Relaxed structures from a DFT study of an ordered monolayer of the carboxylic acid C3H6O2 (R-COOH → RCOO* + ½ H2, R = ethyl) on bare Mo(110)

They can include metastable forms, forms that only their symmetry keeps from distorting, and reference structures, such as a clean host or a free molecule. Many lattices were held, and may come from another functional. Learned potentials proposed many of the starting structures, and made any amorphous part.

A slab (3 C, 5 H, 12 Mo and 2 O atoms), relaxed in rev-vdW-DF2 with the first 6 atoms held:
22
Lattice="0.9076 5.1342 0 -3.6304 2.5671 0 0 0 30" pbc="T T F"
Mo -1.815 1.284 1
Mo -2.723 3.851 1
Mo 0 3.851 1
Mo 0 0 3.223
Mo -0.908 2.567 3.223
Mo -1.815 5.134 3.223
Mo -1.814 1.284 5.414
Mo -2.721 3.85 5.468
Mo -0.001 3.852 5.468
Mo 0.902 5.131 7.528
Mo -0.9 2.552 7.673
Mo -1.825 5.145 7.677
O -1.182 2.741 9.756
O -1.728 4.92 9.781
C -1.562 3.797 10.374
H -0.438 0.843 11.389
H -2.244 7.016 11.454
C -1.939 3.657 11.824
C -3.264 2.874 11.919
H -2.037 4.658 12.271
H -1.139 3.112 12.351
H -3.56 2.742 12.971

A slab (3 C, 5 H, 12 Mo and 2 O atoms), relaxed in rev-vdW-DF2 with the first 6 atoms held:
22
Lattice="0.9076 5.1342 0 -3.6304 2.5671 0 0 0 30" pbc="T T F"
Mo -1.815 1.284 1
Mo -2.723 3.851 1
Mo 0 3.851 1
Mo 0 0 3.223
Mo -0.908 2.567 3.223
Mo -1.815 5.134 3.223
Mo -2.723 3.85 5.416
Mo -1.817 1.285 5.468
Mo 0.001 3.848 5.466
Mo -0.906 2.568 7.53
Mo -0.008 0.014 7.668
Mo -1.807 5.12 7.678
O -1.983 5.333 9.777
O -2.488 7.521 9.754
C -2.196 6.443 10.378
C -2.092 6.488 11.883
H -1.78 3.151 11.987
H 0.119 0.889 12.133
H -1.317 5.766 12.187
H 0.587 3.532 12.293
C -2.713 2.756 12.418
H -2.621 2.747 13.515

A slab (3 C, 5 H, 12 Mo and 2 O atoms), relaxed in rev-vdW-DF2 with the first 6 atoms held:
22
Lattice="0.9076 5.1342 0 -3.6304 2.5671 0 0 0 30" pbc="T T F"
Mo -1.815 1.284 1
Mo -2.723 3.851 1
Mo 0 3.851 1
Mo 0 0 3.223
Mo -0.908 2.567 3.223
Mo -1.815 5.134 3.223
Mo -2.724 3.865 5.437
Mo -0.912 6.401 5.437
Mo -0.001 3.851 5.477
Mo -3.612 2.564 7.541
Mo -0.947 2.628 7.589
Mo -1.789 5.157 7.804
O 0.252 2.825 9.339
O -0.242 5.107 9.336
C -0.654 3.822 9.63
H -2.629 2.031 10.629
C -1.31 3.718 10.99
H -2.099 4.483 11.038
H -1.068 1.58 11.34
C -1.858 2.344 11.349
H -0.528 4.019 11.717
H -2.311 2.37 12.352

A slab (6 C, 10 H, 28 Mo and 4 O atoms), relaxed in rev-vdW-DF2 with the first 14 atoms held:
48
Lattice="-9.076 2.5671 0 -0.9076 -5.1342 0 0 0 30" pbc="T T F"
Mo -2.723 -3.851 1
Mo -9.076 -1.284 1
Mo -6.353 -1.284 1
Mo -3.63 -1.284 1
Mo -0.908 -1.284 1
Mo -7.261 1.283 1
Mo -4.538 1.284 1
Mo -7.261 -2.567 3.223
Mo -4.538 -2.567 3.223
Mo -1.815 -2.567 3.223
Mo -8.168 0 3.223
Mo -5.446 0 3.223
Mo -2.723 0 3.223
Mo 0 0 3.223
Mo -2.72 -3.846 5.42
Mo -9.105 -1.292 5.438
Mo -4.551 1.269 5.443
Mo -6.344 -1.269 5.456
Mo -3.63 -1.277 5.476
Mo -0.906 -1.296 5.477
Mo -7.245 1.272 5.47
Mo -7.26 -2.562 7.562
Mo -4.492 -2.569 7.591
Mo -9.947 -2.541 7.623
Mo -8.127 -0.041 7.611
Mo -2.684 0.041 7.56
Mo -1.84 -2.56 7.712
Mo -5.391 0.05 7.797
O -4.638 -1.363 9.333
O -2.298 -1.173 9.34
O -8.389 1.299 9.275
O -6.052 1.415 9.366
C -3.409 -1.963 9.568
C -7.195 0.659 9.576
H -1.832 -4.197 10.4
H -4.228 -3.47 10.83
H -8.092 -0.79 10.85
C -3.395 -2.748 10.866
H -6.321 -0.747 10.915
C -7.222 -0.114 10.873
C -2.071 -3.44 11.168
H -1.247 -2.711 11.205
H -3.633 -2.02 11.669
H -8.189 1.467 12.033
H -2.122 -3.959 12.138
C -7.292 0.829 12.083
H -6.406 1.483 12.119
H -7.332 0.251 13.019

A slab (6 C, 10 H, 28 Mo and 4 O atoms), relaxed in rev-vdW-DF2 with the first 14 atoms held:
48
Lattice="-9.076 2.5671 0 -0.9076 -5.1342 0 0 0 30" pbc="T T F"
Mo -2.723 -3.851 1
Mo -9.076 -1.284 1
Mo -6.353 -1.284 1
Mo -3.63 -1.284 1
Mo -0.908 -1.284 1
Mo -7.261 1.283 1
Mo -4.538 1.284 1
Mo -7.261 -2.567 3.223
Mo -4.538 -2.567 3.223
Mo -1.815 -2.567 3.223
Mo -8.168 0 3.223
Mo -5.446 0 3.223
Mo -2.723 0 3.223
Mo 0 0 3.223
Mo -5.434 -3.83 5.446
Mo -2.729 -3.825 5.449
Mo -7.277 1.249 5.429
Mo -9.087 -1.289 5.46
Mo -6.347 -1.294 5.469
Mo -3.618 -1.284 5.472
Mo -0.908 -1.281 5.469
Mo -5.442 -0.014 7.542
Mo -1.789 -2.6 7.633
Mo -7.309 -2.545 7.59
Mo -0.008 -0.005 7.567
Mo -2.787 0.057 7.632
Mo -4.534 -2.577 7.729
Mo -8.141 0.068 7.699
O -6.022 -2.392 9.308
O -6.709 -0.148 9.337
O -2.908 -2.465 9.501
C -7.036 -1.478 9.565
O -2.737 -0.236 9.776
C -3.047 -1.38 10.219
H -0.738 -3.914 10.382
C -7.729 -1.75 10.885
H -8.911 0.086 10.938
H -7.885 -2.84 10.953
C -9.04 -1 11.09
H -4.467 -2.252 11.488
C -3.627 -1.543 11.594
H -4.804 0.284 11.6
H -7.008 -1.471 11.68
H -9.419 -1.16 12.113
H -2.873 -2.071 12.21
C -4.063 -0.228 12.234
H -3.207 0.45 12.363
H -4.513 -0.413 13.221

A slab (6 C, 10 H, 28 Mo and 4 O atoms), relaxed in rev-vdW-DF2 with the first 14 atoms held:
48
Lattice="-9.076 2.5671 0 -0.9076 -5.1342 0 0 0 30" pbc="T T F"
Mo -2.723 -3.851 1
Mo -9.076 -1.284 1
Mo -6.353 -1.284 1
Mo -3.63 -1.284 1
Mo -0.908 -1.284 1
Mo -7.261 1.283 1
Mo -4.538 1.284 1
Mo -7.261 -2.567 3.223
Mo -4.538 -2.567 3.223
Mo -1.815 -2.567 3.223
Mo -8.168 0 3.223
Mo -5.446 0 3.223
Mo -2.723 0 3.223
Mo 0 0 3.223
Mo -2.727 -3.859 5.433
Mo -9.091 -1.271 5.406
Mo -6.353 -1.297 5.454
Mo -3.608 -1.278 5.507
Mo -0.906 -1.284 5.472
Mo -4.509 1.248 5.488
Mo -7.242 1.266 5.459
Mo -0.901 -5.092 7.539
Mo -7.28 -2.46 7.534
Mo -4.533 -2.728 7.63
Mo -1.749 -2.62 7.644
Mo -5.428 -0.054 7.657
Mo -8.138 -0.008 7.684
Mo -2.654 -0.116 7.834
O -6.146 -3.462 9.005
O -8.472 1.448 9.25
O -4.099 -0.227 9.387
C -4.903 -3.975 9.542
O -1.71 -1.511 9.453
C -0.427 -2.013 9.556
H -1.581 -4.335 10.61
H -8.247 -0.801 10.608
C -9.155 -0.21 10.824
H -4.337 -2.45 10.932
C -4.648 -3.509 10.951
H -3.797 -4.098 11.321
C -1.182 -3.658 11.383
H -6.719 -3.091 11.517
H -8.855 0.553 11.571
H -2.008 -3.041 11.761
H -5.294 0.369 11.836
C -5.875 -3.713 11.851
H -0.8 -4.273 12.212
H -5.635 -3.443 12.89

A slab (3 C, 5 H, 16 Mo and 2 O atoms), relaxed in rev-vdW-DF2 with the first 8 atoms held:
26
Lattice="5.4456 0 0 -1.8152 5.1342 0 0 0 30" pbc="T T F"
Mo 0.908 1.284 1
Mo 3.63 1.284 1
Mo 0 3.851 1
Mo 2.723 3.851 1
Mo 0 0 3.223
Mo 2.723 0 3.223
Mo -0.908 2.567 3.223
Mo 1.815 2.567 3.223
Mo -0.016 3.854 5.412
Mo 0.918 1.298 5.46
Mo 3.643 1.276 5.47
Mo 2.733 3.847 5.489
Mo 1.861 2.513 7.641
Mo -0.831 2.562 7.632
Mo 0.795 5.052 7.567
Mo 5.397 0.032 7.712
O 3.918 0.006 9.306
O 3.311 2.275 9.276
C 4.286 1.318 9.552
H 1.394 0.515 10.456
C -0.478 1.545 10.887
H -0.061 2.565 10.886
C 0.595 0.512 11.217
H 3.8 4.632 11.258
H 4.168 1.523 11.655
H 1.056 0.738 12.191

A slab (3 C, 5 H, 16 Mo and 2 O atoms), relaxed in rev-vdW-DF2 with the first 8 atoms held:
26
Lattice="-5.4456 0 0 -0.9076 -5.1342 0 0 0 30" pbc="T T F"
Mo -5.446 -3.851 1
Mo -2.723 -3.851 1
Mo -3.63 -1.284 1
Mo -0.908 -1.284 1
Mo -4.538 -2.567 3.223
Mo -1.815 -2.567 3.223
Mo -2.723 0 3.223
Mo 0 0 3.223
Mo -2.732 -3.848 5.424
Mo -5.455 -3.863 5.458
Mo -3.608 -1.296 5.477
Mo -0.9 -1.297 5.483
Mo -0.938 -5.035 7.576
Mo -4.416 -2.548 7.65
Mo -3.559 -5.112 7.666
Mo -1.726 -2.607 7.683
O -4.235 -0.883 9.083
O -2.009 -1.319 9.336
C -3.282 -1.876 9.507
H -5.18 -3.757 10.493
C -3.504 -2.419 10.9
H -2.76 -3.221 11.044
H -5.66 -2.13 11.037
C -4.916 -2.929 11.173
H -3.242 -1.606 11.607
H -4.99 -3.302 12.207

A slab (3 C, 5 H, 16 Mo and 2 O atoms), relaxed in rev-vdW-DF2 with the first 8 atoms held:
26
Lattice="-5.4456 0 0 -0.9076 -5.1342 0 0 0 30" pbc="T T F"
Mo -5.446 -3.851 1
Mo -2.723 -3.851 1
Mo -3.63 -1.284 1
Mo -0.908 -1.284 1
Mo -4.538 -2.567 3.223
Mo -1.815 -2.567 3.223
Mo -2.723 0 3.223
Mo 0 0 3.223
Mo -5.474 -3.86 5.447
Mo -2.725 -3.839 5.431
Mo -3.619 -1.293 5.471
Mo -0.901 -1.297 5.48
Mo -6.334 -5.077 7.62
Mo -3.544 -5.09 7.585
Mo -4.505 -2.581 7.636
Mo -1.815 -2.555 7.697
O -4.62 -1.187 9.25
O -2.276 -1.222 9.326
C -3.467 -1.909 9.555
H -5.068 -4.059 10.495
H -2.66 -3.337 10.904
C -3.489 -2.609 10.898
C -4.812 -3.287 11.239
H -5.634 -2.555 11.263
H -3.244 -1.839 11.657
H -4.747 -3.773 12.225
